Relaxed structures: Cu9Al4 with Ni on 14 of 36 Cu sites

The cell and atoms relaxed within their starting symmetry. The learned potential PET-MAD chose the sites of any additives.

The crystal (Al16Cu22Ni14), relaxed in r2SCAN:
{"group": "Cm", "cell": {"a": 11.993, "b": 12.012, "c": 8.597, "beta": 90.15}, "sites": [["Al", "2a", 0.1366, 0, 0.8684], ["Al", "2a", 0.1792, 0, 0.4804], ["Al", "2a", 0.32, 0.5, 0.4627], ["Al", "2a", 0.3734, 0.5, 0.8794], ["Al", "4b", 0.1455, 0.3302, 0.8294], ["Al", "4b", 0.1755, 0.3597, 0.1771], ["Al", "4b", 0.3301, 0.1505, 0.1723], ["Al", "4b", 0.3538, 0.167, 0.8272], ["Al", "4b", 0.4961, 0.3245, 0.5184], ["Al", "4b", 0.4962, 0.3715, 0.1285], ["Cu", "2a", 0.0002, 0.5, 0.1491], ["Cu", "2a", 0.106, 0.5, 0.3946], ["Cu", "2a", 0.1701, 0, 0.1707], ["Cu", "2a", 0.176, 0.5, 0.6738], ["Cu", "2a", 0.3883, 0, 0.3916], ["Cu", "2a", 0.4999, 0, 0.8521], ["Cu", "4b", 0.0001, 0.17, 0.8293], ["Cu", "4b", 0.0008, 0.3249, 0.3244], ["Cu", "4b", 0.1508, 0.1737, 0.3153], ["Cu", "4b", 0.1713, 0.1533, 0.6808], ["Cu", "4b", 0.1757, 0.3245, 0.4997], ["Cu", "4b", 0.3242, 0.1766, 0.5], ["Cu", "4b", 0.327, 0.3517, 0.6836], ["Cu", "4b", 0.4986, 0.11, 0.6105], ["Ni", "2a", 0.0021, 0, 0.3495], ["Ni", "2a", 0.1821, 0.5, 0.9741], ["Ni", "2a", 0.3213, 0, 0.6778], ["Ni", "2a", 0.3215, 0, 0.9828], ["Ni", "2a", 0.3348, 0.5, 0.1654], ["Ni", "2a", 0.4989, 0.5, 0.6534], ["Ni", "4b", 0.0022, 0.3186, 0.0262], ["Ni", "4b", 0.1723, 0.1744, 0.0024], ["Ni", "4b", 0.3245, 0.3245, 0.9971], ["Ni", "4b", 0.3502, 0.3272, 0.3148]]}
